Relaxed surfaces of SrAu11Tl (C2/m)

Miller indices refer to the conventional cell with roughly a = 5.7 Å, b = 12.8 Å, c = 7.7 Å, beta = 110.5°. A slab's termination, or an adsorbate's site, needn't be the most stable one. Unless it was free, the lattice is the bulk crystal's, which may come from another functional.

A (001) slab (44 Au, 4 Sr and 4 Tl atoms), relaxed in r2SCAN with the first 26 atoms held:
52
Lattice="7.0646 0 0 2.5657 10.3388 0 0 0 29.7918" pbc="T T F"
Au 2.613 2.112 12.405
Sr 6.145 2.112 12.405
Au 1.488 4.697 12.405
Sr 3.896 7.282 12.405
Au 7.428 7.282 12.405
Au 6.304 9.866 12.405
Au 1.472 0.052 13.883
Au 3.774 4.128 13.883
Au 6.287 5.221 13.883
Au 8.59 9.297 13.883
Au 3.832 1.314 14.896
Au 1.242 3.261 14.896
Au 8.647 6.483 14.896
Au 6.057 8.43 14.896
Tl 6.811 0.584 16.003
Au 5.686 3.168 16.003
Tl 4.561 5.753 16.003
Au 3.436 8.338 16.003
Au 3.065 3.076 17.11
Au 7.54 5.023 17.11
Au 7.88 8.245 17.11
Au 5.29 10.192 17.11
Au 5.085 1.116 18.123
Au 7.597 2.209 18.123
Au 2.836 6.285 18.123
Au 5.348 7.378 18.123
Au 2.07 1.737 8.111
Tl 5.324 3.44 8.124
Tl 4.012 9.158 8.078
Au 2.663 4.453 8.269
Au 6.612 1.116 9.19
Au 4.237 6.481 9.199
Au 4.019 0.888 9.934
Au 8.652 6.508 9.891
Au 6.143 8.176 10.02
Au 1.064 3.238 10.155
Au 6.285 5.256 10.689
Au 8.622 9.228 10.754
Au 3.856 4.12 10.946
Au 4.036 10.336 10.896
Au 2.771 1.518 19.484
Au 1.596 4.2 19.64
Sr 5.31 4.244 19.628
Sr 2.938 9.346 19.63
Au 6.775 9.331 19.615
Au 7.623 6.728 19.717
Au 5.218 7.567 21.044
Au 5.083 1.303 21.126
Au 3.061 6.006 21.052
Au 0.582 1.914 21.175
Au 3.095 3.204 21.749
Au 5.176 10.291 21.762

A (001) slab (44 Au, 4 Sr and 4 Tl atoms), relaxed in r2SCAN with the first 28 atoms held:
52
Lattice="7.0646 0 0 2.5657 10.3388 0 0 0 29.7918" pbc="T T F"
Tl 4.012 9.158 6.828
Au 2.07 1.737 6.861
Tl 5.324 3.44 6.874
Au 2.663 4.453 7.019
Au 6.612 1.116 7.94
Au 4.237 6.481 7.949
Au 8.652 6.508 8.641
Au 4.019 0.888 8.684
Au 6.143 8.176 8.77
Au 1.064 3.238 8.905
Au 6.285 5.256 9.439
Au 8.622 9.228 9.504
Au 4.036 10.336 9.646
Au 3.856 4.12 9.696
Au 2.613 2.112 11.155
Sr 6.145 2.112 11.155
Au 1.488 4.697 11.155
Sr 3.896 7.282 11.155
Au 7.428 7.282 11.155
Au 6.304 9.866 11.155
Au 1.472 0.052 12.633
Au 3.774 4.128 12.633
Au 6.287 5.221 12.633
Au 8.59 9.297 12.633
Au 3.832 1.314 13.646
Au 1.242 3.261 13.646
Au 8.647 6.483 13.646
Au 6.057 8.43 13.646
Tl 6.882 0.645 14.735
Au 5.657 3.253 14.681
Tl 4.484 5.857 14.74
Au 3.37 8.377 14.77
Au 5.35 10.004 15.849
Au 3.07 3.308 15.886
Au 7.563 5.115 15.91
Au 7.881 8.033 15.912
Au 4.994 1.185 16.667
Au 7.49 2.421 16.765
Au 5.474 7.133 17.017
Au 2.893 6.162 17.059
Au 2.669 1.494 18.046
Sr 2.969 9.305 18.274
Au 6.8 9.322 18.261
Au 1.538 4.189 18.532
Sr 5.311 4.198 18.481
Au 7.732 6.777 18.724
Au 5.061 1.227 19.76
Au 0.54 1.852 19.824
Au 5.215 7.602 19.846
Au 3.126 5.915 19.96
Au 5.189 10.329 20.415
Au 3.063 3.03 20.503

A (001) slab (44 Au, 4 Sr and 4 Tl atoms), relaxed in r2SCAN with the first 28 atoms held:
52
Lattice="7.0646 0 0 2.5657 10.3388 0 0 0 29.7918" pbc="T T F"
Au 3.095 3.204 6.793
Au 5.176 10.291 6.78
Au 5.083 1.303 7.416
Au 0.582 1.914 7.367
Au 3.061 6.006 7.489
Au 5.218 7.567 7.498
Au 7.623 6.728 8.824
Au 1.596 4.2 8.902
Sr 5.31 4.244 8.914
Sr 2.938 9.346 8.911
Au 6.775 9.331 8.926
Au 2.771 1.518 9.058
Au 5.085 1.116 10.419
Au 7.597 2.209 10.419
Au 2.836 6.285 10.419
Au 5.348 7.378 10.419
Au 3.065 3.076 11.432
Au 7.54 5.023 11.432
Au 7.88 8.245 11.432
Au 5.29 10.192 11.432
Tl 6.811 0.584 12.539
Au 5.686 3.168 12.539
Tl 4.561 5.753 12.539
Au 3.436 8.338 12.539
Au 3.832 1.314 13.646
Au 1.242 3.261 13.646
Au 8.647 6.483 13.646
Au 6.057 8.43 13.646
Au 1.501 0.055 14.664
Au 3.792 4.065 14.653
Au 6.268 5.244 14.669
Au 8.645 9.268 14.652
Sr 6.129 2.107 16.129
Au 1.527 4.827 16.062
Sr 3.881 7.27 16.148
Au 7.374 7.328 16.112
Au 6.418 9.998 16.061
Au 2.493 2.141 16.205
Au 3.839 4.143 17.576
Au 4.103 10.262 17.639
Au 6.233 5.336 17.818
Au 8.643 9.238 17.786
Au 1.032 3.39 18.365
Au 6.123 8.257 18.483
Au 4.066 0.938 18.576
Au 8.625 6.525 18.626
Au 6.675 1.165 19.281
Au 4.212 6.578 19.34
Au 2.103 1.812 20.35
Au 2.703 4.509 20.258
Tl 5.357 3.474 20.379
Tl 4.016 9.235 20.501

A (001) slab with CO2H added as an adsorbate (44 Au, 1 C, 1 H, 2 O, 4 Sr and 4 Tl atoms), relaxed in r2SCAN with the first 28 atoms held:
56
Lattice="7.0646 0 0 2.5657 10.3388 0 0 0 29.7918" pbc="T T F"
Au 3.095 3.204 6.793
Au 5.176 10.291 6.78
Au 5.083 1.303 7.416
Au 0.582 1.914 7.367
Au 3.061 6.006 7.489
Au 5.218 7.567 7.498
Au 7.623 6.728 8.824
Au 1.596 4.2 8.902
Sr 5.31 4.244 8.914
Sr 2.938 9.346 8.911
Au 6.775 9.331 8.926
Au 2.771 1.518 9.058
Au 5.085 1.116 10.419
Au 7.597 2.209 10.419
Au 2.836 6.285 10.419
Au 5.348 7.378 10.419
Au 3.065 3.076 11.432
Au 7.54 5.023 11.432
Au 7.88 8.245 11.432
Au 5.29 10.192 11.432
Tl 6.811 0.584 12.539
Au 5.686 3.168 12.539
Tl 4.561 5.753 12.539
Au 3.436 8.338 12.539
Au 3.832 1.314 13.646
Au 1.242 3.261 13.646
Au 8.647 6.483 13.646
Au 6.057 8.43 13.646
Au 8.624 9.269 14.633
Au 1.485 0.032 14.661
Au 3.802 4.045 14.665
Au 6.28 5.233 14.661
Sr 6.149 2.099 16.099
Au 1.555 4.82 16.062
Sr 3.868 7.268 16.113
Au 7.394 7.336 16.114
Au 6.394 9.984 16.054
Au 2.433 2.116 16.185
Au 3.854 4.01 17.64
Au 6.235 5.278 17.66
Au 4.097 10.222 17.72
Au 8.582 9.279 17.827
Au 1.097 3.387 18.425
Au 4.049 1.092 18.454
Au 6.047 8.282 18.45
Au 8.602 6.517 18.578
Au 6.659 1.249 19.224
Au 4.263 6.47 19.245
Au 2.65 4.611 20.325
Au 2.077 1.829 20.413
Tl 5.368 3.53 20.505
Tl 3.296 8.914 20.558
C 3.084 0.721 21.814
O 5.45 9.89 22.08
O 4.075 1.386 22.462
H 4.488 0.746 23.071

A (001) slab with CO2H added as an adsorbate (44 Au, 1 C, 1 H, 2 O, 4 Sr and 4 Tl atoms), relaxed in r2SCAN with the first 28 atoms held:
56
Lattice="7.0646 0 0 2.5657 10.3388 0 0 0 29.7918" pbc="T T F"
Tl 4.012 9.158 6.828
Au 2.07 1.737 6.861
Tl 5.324 3.44 6.874
Au 2.663 4.453 7.019
Au 6.612 1.116 7.94
Au 4.237 6.481 7.949
Au 8.652 6.508 8.641
Au 4.019 0.888 8.684
Au 6.143 8.176 8.77
Au 1.064 3.238 8.905
Au 6.285 5.256 9.439
Au 8.622 9.228 9.504
Au 4.036 10.336 9.646
Au 3.856 4.12 9.696
Au 2.613 2.112 11.155
Sr 6.145 2.112 11.155
Au 1.488 4.697 11.155
Sr 3.896 7.282 11.155
Au 7.428 7.282 11.155
Au 6.304 9.866 11.155
Au 1.472 0.052 12.633
Au 3.774 4.128 12.633
Au 6.287 5.221 12.633
Au 8.59 9.297 12.633
Au 3.832 1.314 13.646
Au 1.242 3.261 13.646
Au 8.647 6.483 13.646
Au 6.057 8.43 13.646
Au 3.354 8.39 14.523
Au 5.652 3.156 14.577
Tl 5.044 6.005 15.036
Tl 0.56 1.061 15.308
Au 3.162 3.567 15.798
Au 7.584 4.925 15.78
Au 7.945 8.537 15.822
Au 5.282 9.692 15.972
Au 4.956 0.968 16.292
Au 2.687 6.45 16.525
Au 6.281 3.099 17.436
Au 5.126 7.23 17.608
Au 2.584 1.578 17.686
Au 1.577 4.244 18.225
Au 6.789 9.397 18.328
Au 7.748 6.815 18.492
Sr 2.925 9.343 18.499
Au 5.125 1.482 19.349
Au 3.453 5.884 19.32
Au 0.673 1.965 19.692
Au 3.2 3.262 20.192
Au 5.605 7.831 20.274
Au 2.762 0.354 20.357
Sr 6.164 4.656 20.533
C 5.455 7.136 22.208
O 5.811 6.007 22.551
H 4.797 8.798 22.763
O 5 7.943 23.171

A (001) slab with CO2H added as an adsorbate (44 Au, 1 C, 1 H, 2 O, 4 Sr and 4 Tl atoms), relaxed in r2SCAN with the first 28 atoms held:
56
Lattice="7.0646 0 0 2.5657 10.3388 0 0 0 29.7918" pbc="T T F"
Tl 4.012 9.158 6.828
Au 2.07 1.737 6.861
Tl 5.324 3.44 6.874
Au 2.663 4.453 7.019
Au 6.612 1.116 7.94
Au 4.237 6.481 7.949
Au 8.652 6.508 8.641
Au 4.019 0.888 8.684
Au 6.143 8.176 8.77
Au 1.064 3.238 8.905
Au 6.285 5.256 9.439
Au 8.622 9.228 9.504
Au 4.036 10.336 9.646
Au 3.856 4.12 9.696
Au 2.613 2.112 11.155
Sr 6.145 2.112 11.155
Au 1.488 4.697 11.155
Sr 3.896 7.282 11.155
Au 7.428 7.282 11.155
Au 6.304 9.866 11.155
Au 1.472 0.052 12.633
Au 3.774 4.128 12.633
Au 6.287 5.221 12.633
Au 8.59 9.297 12.633
Au 3.832 1.314 13.646
Au 1.242 3.261 13.646
Au 8.647 6.483 13.646
Au 6.057 8.43 13.646
Au 3.429 8.314 14.476
Au 5.677 3.319 14.551
Tl 5.764 0.207 15.369
Tl 3.787 5.51 15.433
Au 4.875 10.335 15.69
Au 7.6 4.985 15.91
Au 3.444 2.702 16.044
Au 8.162 7.708 16.007
Au 0.626 2.212 16.14
Au 5.445 7.677 16.374
Au 0.229 0.043 17.798
Au 3.056 7.689 18.013
Au 3.163 0.972 18.118
Au 1.879 3.616 18.206
Sr 5.66 3.735 18.273
Au 7.451 8.896 18.4
Au 7.876 6.084 18.558
Au 5.44 7.112 19.154
Au 3.364 5.438 19.68
Au 5.475 0.961 19.819
Au 1.019 1.415 20.11
Au 5.663 9.881 20.332
Au 3.445 2.771 20.382
Sr 2.609 8.59 21.046
O 7.508 8.313 22.216
O 5.265 8.532 22.158
C 6.35 8.043 22.599
H 6.236 7.304 23.41

A (001) slab with CO2H added as an adsorbate (44 Au, 1 C, 1 H, 2 O, 4 Sr and 4 Tl atoms), relaxed in r2SCAN with the first 28 atoms held:
56
Lattice="7.0646 0 0 2.5657 10.3388 0 0 0 29.7918" pbc="T T F"
Tl 4.012 9.158 6.828
Au 2.07 1.737 6.861
Tl 5.324 3.44 6.874
Au 2.663 4.453 7.019
Au 6.612 1.116 7.94
Au 4.237 6.481 7.949
Au 8.652 6.508 8.641
Au 4.019 0.888 8.684
Au 6.143 8.176 8.77
Au 1.064 3.238 8.905
Au 6.285 5.256 9.439
Au 8.622 9.228 9.504
Au 4.036 10.336 9.646
Au 3.856 4.12 9.696
Au 2.613 2.112 11.155
Sr 6.145 2.112 11.155
Au 1.488 4.697 11.155
Sr 3.896 7.282 11.155
Au 7.428 7.282 11.155
Au 6.304 9.866 11.155
Au 1.472 0.052 12.633
Au 3.774 4.128 12.633
Au 6.287 5.221 12.633
Au 8.59 9.297 12.633
Au 3.832 1.314 13.646
Au 1.242 3.261 13.646
Au 8.647 6.483 13.646
Au 6.057 8.43 13.646
Au 5.612 3.279 14.493
Au 3.553 8.114 14.575
Tl 7.029 0.665 14.828
Au 8.043 8.336 15.649
Tl 3.536 5.072 15.693
Au 7.438 4.768 15.901
Au 2.127 2.236 15.972
Au 5.673 6.916 16.196
Au 5.296 9.734 16.189
Au 4.84 1.313 16.3
Au 3.21 8.207 17.458
Au 0.255 0.718 17.714
Au 7.965 6.602 17.999
Au 1.74 3.959 18.163
Au 7.623 9.411 18.22
Au 3.068 1.305 18.34
Au 5.535 7.719 18.991
Au 3.488 5.932 19.114
Au 5.53 1.505 19.767
Au 3.559 3.389 20.148
Au 1.127 1.74 20.23
Sr 6.485 4.769 20.227
Au 5.854 10.009 20.466
Sr 2.7 8.879 20.582
O 7.388 5.842 22.114
O 8.786 7.579 22.276
C 8.07 6.67 22.76
H 8.038 6.594 23.861

A (11-1) slab (22 Au, 2 Sr and 2 Tl atoms), relaxed in r2SCAN with the first 12 atoms held:
26
Lattice="7.0646 0 0 -1.3303 7.8184 0 0 0 23.836" pbc="T T F"
Au 0.831 5.975 9.97
Au 2.408 1.011 10.318
Au 0.122 2.594 10.264
Au 5.275 4.92 10.318
Au 3.363 7.246 10.372
Au 2.654 3.865 10.666
Au -1.189 7.674 11.378
Au 0.064 4.626 12.458
Au 1.283 2.021 12.697
Sr 4.815 2.021 12.697
Tl 4.15 5.931 12.697
Au 1.172 7.235 12.936
Tl -0.08 4.242 7.626
Au 3.551 0.042 7.897
Au 2.241 2.556 7.918
Sr 6.977 0.02 8.157
Au 3.132 5.283 8.259
Au 4.762 2.349 9.098
Au 2.346 3.812 14.745
Au -0.174 2.884 15.042
Au 0.167 5.804 15.093
Au 1.974 0.957 15.234
Au 2.724 6.79 15.196
Au 4.781 4.751 15.322
Au 5.199 7.798 15.342
Au 4.456 1.9 15.66

A (11-1) slab (22 Au, 2 Sr and 2 Tl atoms), relaxed in r2SCAN with the first 13 atoms held:
26
Lattice="7.0646 0 0 -1.3303 7.8184 0 0 0 23.836" pbc="T T F"
Au 4.456 1.9 6.926
Au 5.199 7.798 7.244
Au 4.781 4.751 7.264
Au 1.974 0.957 7.352
Au 2.724 6.79 7.39
Au -0.174 2.884 7.544
Au 0.167 5.804 7.493
Au 2.346 3.812 7.841
Au 1.172 7.235 9.65
Au 1.283 2.021 9.889
Sr 4.815 2.021 9.889
Tl 4.15 5.931 9.889
Au 0.064 4.626 10.128
Au -1.159 7.705 11.228
Au 2.753 3.924 11.586
Au 2.549 1.098 12.131
Au 3.472 7.315 12.295
Au 0.202 2.804 12.427
Au 0.865 6.066 12.43
Au 5.357 4.921 12.567
Au 4.797 2.276 13.428
Au 3.035 5.199 14.178
Sr 0.006 0.088 14.425
Au 2.258 2.517 14.6
Au 2.006 7.762 14.632
Tl 0.175 4.466 15.095

A (11-1) slab with CO2H added as an adsorbate (22 Au, 1 C, 1 H, 2 O, 2 Sr and 2 Tl atoms), relaxed in r2SCAN with the first 13 atoms held:
30
Lattice="7.0646 0 0 -1.3303 7.8184 0 0 0 23.836" pbc="T T F"
Au 4.456 1.9 6.926
Au 5.199 7.798 7.244
Au 4.781 4.751 7.264
Au 1.974 0.957 7.352
Au 2.724 6.79 7.39
Au -0.174 2.884 7.544
Au 0.167 5.804 7.493
Au 2.346 3.812 7.841
Au 1.172 7.235 9.65
Au 1.283 2.021 9.889
Sr 4.815 2.021 9.889
Tl 4.15 5.931 9.889
Au 0.064 4.626 10.128
Au -1.12 7.673 11.243
Au 2.684 3.94 11.382
Au 2.479 1.136 12.225
Au 3.53 7.534 12.331
Au 0.168 2.77 12.416
Au 1.036 6.15 12.416
Au 5.557 5.072 12.533
Au 4.667 2.536 13.265
Au 3.202 5.104 13.94
Sr 6.965 0.209 14.622
Au 2.186 2.576 14.627
Au 1.958 7.704 14.644
Tl 0.303 4.661 15.077
C 2.878 7.808 16.466
O 5.431 0.168 16.575
O 2.159 7.666 17.585
H 2.78 7.733 18.335

A (11-1) slab (22 Au, 2 Sr and 2 Tl atoms), relaxed in r2SCAN with the first 13 atoms held:
26
Lattice="7.0646 0 0 -1.3303 7.8184 0 0 0 23.836" pbc="T T F"
Au 4.456 1.9 6.926
Au 5.199 7.798 7.244
Au 4.781 4.751 7.264
Au 1.974 0.957 7.352
Au 2.724 6.79 7.39
Au -0.174 2.884 7.544
Au 0.167 5.804 7.493
Au 2.346 3.812 7.841
Au 1.172 7.235 9.65
Au 1.283 2.021 9.889
Sr 4.815 2.021 9.889
Tl 4.15 5.931 9.889
Au 0.064 4.626 10.128
Au -1.115 7.679 11.253
Au 2.789 3.941 11.487
Au 2.546 1.144 12.167
Au 1.038 6.085 12.324
Au 3.532 7.464 12.384
Au 0.279 2.915 12.47
Au 5.502 5.089 12.618
Au 4.788 2.454 13.272
Au 3.161 5.158 14.111
Sr -0.019 0.248 14.469
Au 2.338 2.488 14.658
Au 1.826 7.616 14.654
Tl 0.415 4.645 15.197

A (11-1) slab with CO2H added as an adsorbate (22 Au, 1 C, 1 H, 2 O, 2 Sr and 2 Tl atoms), relaxed in r2SCAN with the first 13 atoms held:
30
Lattice="7.0646 0 0 -1.3303 7.8184 0 0 0 23.836" pbc="T T F"
Au 4.456 1.9 6.926
Au 5.199 7.798 7.244
Au 4.781 4.751 7.264
Au 1.974 0.957 7.352
Au 2.724 6.79 7.39
Au -0.174 2.884 7.544
Au 0.167 5.804 7.493
Au 2.346 3.812 7.841
Au 1.172 7.235 9.65
Au 1.283 2.021 9.889
Sr 4.815 2.021 9.889
Tl 4.15 5.931 9.889
Au 0.064 4.626 10.128
Au -1.131 7.678 11.262
Au 2.798 3.909 11.582
Au 2.568 1.033 12.093
Au 0.896 6.007 12.421
Au 3.545 7.302 12.39
Au 0.287 2.917 12.467
Au 5.344 4.965 12.583
Au 4.853 2.271 13.217
Au 2.964 5.192 14.213
Au 2.37 2.535 14.477
Au 1.914 7.727 14.604
Sr 7.021 0.092 14.705
Tl 0.069 4.218 15.451
O 6.622 1.79 16.48
O 5.778 7.541 17.138
C 6.883 0.93 17.382
H -0.154 1.277 18.429
